Relaxed structures: Pnma TiSi(001) on F-43m InAs(110)

6 cells of TiSi(001) on 5 of InAs(110), with [010] along [1-11]; the film is strained by −3.1% and −4.4% in the plane and +1.7% along its normal. The learned potential PET-MAD placed the film on the substrate, for up to three pairs of terminations. DFT then relaxed up to 6 Å on each side of the interface, with the rest of the substrate held and the rest of the film rigid, and the same atoms of each slab alone.

The interface (55 As, 55 In, 60 Si and 60 Ti atoms), relaxed in r2SCAN+rVV10:
230
Lattice="-8.6093 6.0877 0 -4.3047 -12.1754 0 0 0 48" pbc="T T F"
As -6.452 -10.453 6.516
As -10.756 -4.366 6.516
As -6.452 -4.366 6.516
As -2.147 -4.366 6.516
As -6.452 1.722 6.516
In -4.302 -11.742 7.248
In -8.607 -5.654 7.248
In -4.302 -5.654 7.248
In -8.607 0.433 7.248
In -4.302 0.433 7.248
In -6.447 -9.142 8.827
In -10.752 -3.054 8.827
In -6.447 -3.054 8.827
In -2.143 -3.054 8.827
In -6.447 3.034 8.827
As -8.6 -7.621 8.95
As -4.296 -7.621 8.95
As -8.6 -1.533 8.95
As -4.296 -1.533 8.95
As -8.6 4.554 8.95
As -6.453 -10.622 11.043
As -10.758 -4.535 11.043
As -6.453 -4.535 11.043
As -2.148 -4.535 11.043
As -6.453 1.553 11.043
In -4.301 -12.154 11.102
In -8.606 -6.067 11.102
In -4.301 -6.067 11.102
In -8.606 0.021 11.102
In -4.301 0.021 11.102
In -6.457 -9.132 13.219
As -8.609 -7.61 13.219
As -4.305 -7.61 13.219
In -10.762 -3.044 13.219
In -6.457 -3.044 13.219
In -2.152 -3.044 13.219
As -8.609 -1.522 13.219
As -4.305 -1.522 13.219
In -6.457 3.044 13.219
As -8.609 4.566 13.219
In -8.609 -6.088 15.371
In -4.305 -6.088 15.371
As -10.762 -4.566 15.371
As -6.457 -4.566 15.371
As -2.152 -4.566 15.371
In -8.609 0 15.371
In -4.305 0 15.371
In 0 0 15.371
As -6.457 1.522 15.371
As -2.152 1.522 15.371
In -6.457 -9.132 17.524
As -8.609 -7.61 17.524
As -4.305 -7.61 17.524
In -10.762 -3.044 17.524
In -6.457 -3.044 17.524
In -2.152 -3.044 17.524
As -8.609 -1.522 17.524
As -4.305 -1.522 17.524
In -6.457 3.044 17.524
As -8.609 4.566 17.524
In -8.609 -6.088 19.676
In -4.305 -6.088 19.676
As -10.762 -4.566 19.676
As -6.457 -4.566 19.676
As -2.152 -4.566 19.676
In -8.609 0 19.676
In -4.305 0 19.676
In 0 0 19.676
As -6.457 1.522 19.676
As -2.152 1.522 19.676
In -6.457 -9.132 21.828
As -8.609 -7.61 21.828
As -4.305 -7.61 21.828
In -10.762 -3.044 21.828
In -6.457 -3.044 21.828
In -2.152 -3.044 21.828
As -8.609 -1.522 21.828
As -4.305 -1.522 21.828
In -6.457 3.044 21.828
As -8.609 4.566 21.828
As -6.477 -4.621 23.95
As -2.186 -4.591 23.936
In -8.622 0.007 23.942
In -4.272 0.063 23.923
As -6.411 -10.63 23.97
In -12.895 -6.091 24.017
In -8.677 -6.115 23.988
In -4.308 -6.126 24.017
As -6.454 1.536 23.962
As -10.779 -4.509 24.062
In -6.456 -2.885 25.906
In -6.357 -9.031 26.057
As -8.654 -7.722 26.086
In -2.163 -3.074 26.06
As -8.66 -1.489 26.095
As -4.276 -1.422 26.08
As -8.63 4.517 26.192
As -4.268 -7.46 26.327
In -6.588 2.807 26.308
In -10.804 -3.094 26.352
In -7.895 0.555 27.609
In -8.342 -5.798 27.884
As -11.026 -5.264 28.13
As -2.021 -4.761 28.229
In -3.985 0.188 28.2
As -6.124 -10.431 28.274
As -6.497 -3.902 28.289
In -4.749 -6.092 28.619
In -0.731 -0.946 28.674
As -5.449 2.563 29.284
Si -6.804 0.488 30.127
Si -9.592 2.678 30.097
Ti -4.158 -10.898 30.216
Ti -7.059 -9.049 30.234
Si -4.525 -8.483 30.193
Si -10.263 -4.35 30.201
Ti -3.493 -3.968 30.237
Ti -6.307 -1.999 30.159
Si -3.851 -1.519 30.188
Ti -9.884 -6.926 30.261
Si -7.432 -6.58 30.277
Ti -9.241 0.209 30.252
Si -8.607 -2.037 31.186
Si -2.845 -6.105 31.339
Si -2.135 0.985 31.336
Si -7.844 5.106 31.292
Si -5.718 -4.087 31.362
Ti -4.603 0.594 31.421
Ti -7.415 2.618 31.415
Ti -5.282 -6.527 31.504
Ti -8.159 -4.502 31.511
Ti -1.688 -1.461 31.465
Si -4.949 3.111 31.545
Ti -11.064 -2.455 31.574
Ti -5.053 -9.224 32.703
Ti -10.807 -5.142 32.697
Ti -1.469 -4.134 32.655
Ti -4.355 -2.107 32.706
Ti -7.2 -0.063 32.663
Si -4.647 -11.686 32.788
Si -7.478 -9.688 32.843
Si -10.424 -7.582 32.837
Ti -7.943 -7.21 32.756
Si -3.924 -4.58 32.811
Si -6.819 -2.538 32.758
Si -9.652 -0.518 32.781
Si -5.716 -7.113 33.928
Si -8.604 -5.09 33.934
Si -2.142 -2.055 33.905
Si -5.005 -0.004 33.901
Si -7.88 2.021 33.896
Ti -3.247 -6.685 34
Ti -6.146 -4.644 33.997
Si -11.472 -3.067 33.955
Ti -9.011 -2.629 33.959
Ti -2.536 0.403 34.01
Ti -5.422 2.456 34.019
Ti -8.298 4.481 34.004
Ti -6.361 -1.928 35.244
Ti -9.226 0.103 35.249
Ti -4.209 -11.064 35.262
Ti -7.075 -9.029 35.277
Ti -9.946 -6.997 35.276
Ti -3.486 -3.955 35.266
Si -4.624 -8.604 35.366
Si -7.494 -6.575 35.366
Si -10.364 -4.546 35.366
Si -3.907 -1.502 35.366
Si -6.777 0.528 35.366
Si -9.646 2.557 35.366
Ti -5.281 -6.485 36.538
Si -2.831 -6.068 36.453
Ti -8.151 -4.455 36.538
Si -5.701 -4.039 36.453
Ti -11.021 -2.426 36.538
Si -8.57 -2.01 36.453
Ti -1.694 -1.411 36.538
Ti -4.564 0.618 36.538
Si -2.113 1.034 36.453
Ti -7.433 2.647 36.538
Si -4.983 3.063 36.453
Si -7.853 5.093 36.453
Ti -5.073 -9.236 37.812
Ti -7.942 -7.206 37.812
Ti -10.812 -5.177 37.812
Ti -1.485 -4.163 37.812
Ti -4.355 -2.133 37.812
Ti -7.225 -0.104 37.812
Si -4.652 -11.684 37.87
Si -7.522 -9.655 37.87
Si -10.392 -7.626 37.87
Si -3.935 -4.582 37.87
Si -6.804 -2.553 37.87
Si -9.674 -0.524 37.87
Si -5.736 -7.128 38.997
Ti -3.277 -6.697 39.048
Si -8.606 -5.099 38.997
Ti -6.147 -4.668 39.048
Si -11.475 -3.07 38.997
Ti -9.017 -2.639 39.048
Si -2.149 -2.055 38.997
Si -5.018 -0.026 38.997
Ti -2.56 0.405 39.048
Si -7.888 2.003 38.997
Ti -5.43 2.434 39.048
Ti -8.299 4.464 39.048
Ti -4.214 -11.065 40.282
Ti -7.083 -9.036 40.282
Ti -9.953 -7.007 40.282
Ti -3.496 -3.963 40.282
Ti -6.366 -1.934 40.282
Ti -9.236 0.096 40.282
Si -4.642 -8.623 40.574
Si -7.512 -6.593 40.574
Si -10.382 -4.564 40.574
Si -3.924 -1.52 40.574
Si -6.794 0.509 40.574
Si -9.664 2.538 40.574
Ti -5.176 -6.335 41.441
Ti -8.045 -4.306 41.441
Ti -10.915 -2.277 41.441
Ti -1.588 -1.262 41.441
Ti -4.458 0.767 41.441
Ti -7.328 2.796 41.441
Si -2.767 -5.973 41.548
Si -5.637 -3.944 41.548
Si -8.507 -1.915 41.548
Si -2.05 1.129 41.548
Si -4.92 3.158 41.548
Si -7.789 5.188 41.548

The strained slab of Pnma TiSi(001) alone (60 Si and 60 Ti atoms), relaxed in r2SCAN+rVV10:
120
Lattice="-8.6093 6.0877 0 -4.3047 -12.1754 0 0 0 25.6" pbc="T T F"
Si -4.537 -8.48 7.082
Si -7.406 -6.451 7.082
Si -10.276 -4.421 7.082
Si -3.819 -1.377 7.082
Si -6.689 0.652 7.082
Si -9.559 2.681 7.082
Ti -4.078 -10.875 7.21
Ti -6.948 -8.846 7.21
Ti -9.817 -6.817 7.21
Ti -3.361 -3.773 7.21
Ti -6.23 -1.743 7.21
Ti -9.1 0.286 7.21
Si -2.822 -6.055 8.088
Si -5.692 -4.026 8.088
Si -8.562 -1.996 8.088
Si -2.105 1.047 8.088
Si -4.975 3.077 8.088
Si -7.844 5.106 8.088
Ti -5.293 -6.506 8.42
Ti -8.163 -4.477 8.42
Ti -11.033 -2.448 8.42
Ti -1.706 -1.433 8.42
Ti -4.576 0.596 8.42
Ti -7.446 2.625 8.42
Ti -5.048 -9.205 9.616
Ti -7.918 -7.176 9.616
Ti -10.788 -5.147 9.616
Ti -1.461 -4.132 9.616
Ti -4.331 -2.103 9.616
Ti -7.201 -0.074 9.616
Si -4.641 -11.672 9.659
Si -7.511 -9.643 9.659
Si -10.38 -7.614 9.659
Si -3.923 -4.57 9.659
Si -6.793 -2.541 9.659
Si -9.663 -0.511 9.659
Si -5.717 -7.107 10.835
Si -8.587 -5.078 10.835
Si -11.456 -3.049 10.835
Si -2.13 -2.034 10.835
Si -5 -0.005 10.835
Si -7.869 2.025 10.835
Ti -3.256 -6.67 10.861
Ti -6.126 -4.641 10.861
Ti -8.995 -2.611 10.861
Ti -2.538 0.432 10.861
Ti -5.408 2.462 10.861
Ti -8.278 4.491 10.861
Ti -4.204 -11.058 12.143
Ti -7.074 -9.028 12.143
Ti -9.944 -6.999 12.143
Ti -3.487 -3.955 12.143
Ti -6.357 -1.926 12.143
Ti -9.227 0.103 12.143
Si -4.618 -8.597 12.257
Si -7.487 -6.568 12.257
Si -10.357 -4.539 12.257
Si -3.9 -1.495 12.257
Si -6.77 0.534 12.257
Si -9.64 2.563 12.257
Si -2.824 -6.061 13.344
Si -5.694 -4.032 13.344
Si -8.564 -2.003 13.344
Si -2.107 1.041 13.344
Si -4.977 3.07 13.344
Si -7.846 5.099 13.344
Ti -5.274 -6.478 13.428
Ti -8.144 -4.449 13.428
Ti -11.014 -2.419 13.428
Ti -1.687 -1.405 13.428
Ti -4.557 0.624 13.428
Ti -7.427 2.654 13.428
Ti -5.066 -9.229 14.703
Ti -7.936 -7.2 14.703
Ti -10.806 -5.17 14.703
Ti -1.479 -4.156 14.703
Ti -4.349 -2.127 14.703
Ti -7.218 -0.097 14.703
Si -4.646 -11.678 14.761
Si -7.515 -9.648 14.761
Si -10.385 -7.619 14.761
Si -3.928 -4.575 14.761
Si -6.798 -2.546 14.761
Si -9.668 -0.517 14.761
Si -5.729 -7.121 15.888
Ti -3.271 -6.691 15.938
Si -8.599 -5.092 15.888
Ti -6.141 -4.661 15.938
Si -11.469 -3.063 15.888
Ti -9.01 -2.632 15.938
Si -2.142 -2.048 15.888
Si -5.012 -0.019 15.888
Ti -2.553 0.412 15.938
Si -7.882 2.01 15.888
Ti -5.423 2.441 15.938
Ti -8.293 4.47 15.938
Ti -4.207 -11.059 17.173
Ti -7.077 -9.029 17.173
Ti -9.947 -7 17.173
Ti -3.49 -3.956 17.173
Ti -6.36 -1.927 17.173
Ti -9.229 0.102 17.173
Si -4.635 -8.616 17.465
Si -7.505 -6.587 17.465
Si -10.375 -4.558 17.465
Si -3.918 -1.514 17.465
Si -6.788 0.516 17.465
Si -9.658 2.545 17.465
Ti -5.169 -6.329 18.332
Ti -8.039 -4.299 18.332
Ti -10.909 -2.27 18.332
Ti -1.582 -1.255 18.332
Ti -4.452 0.774 18.332
Ti -7.321 2.803 18.332
Si -2.761 -5.967 18.439
Si -5.63 -3.937 18.439
Si -8.5 -1.908 18.439
Si -2.043 1.136 18.439
Si -4.913 3.165 18.439
Si -7.783 5.194 18.439
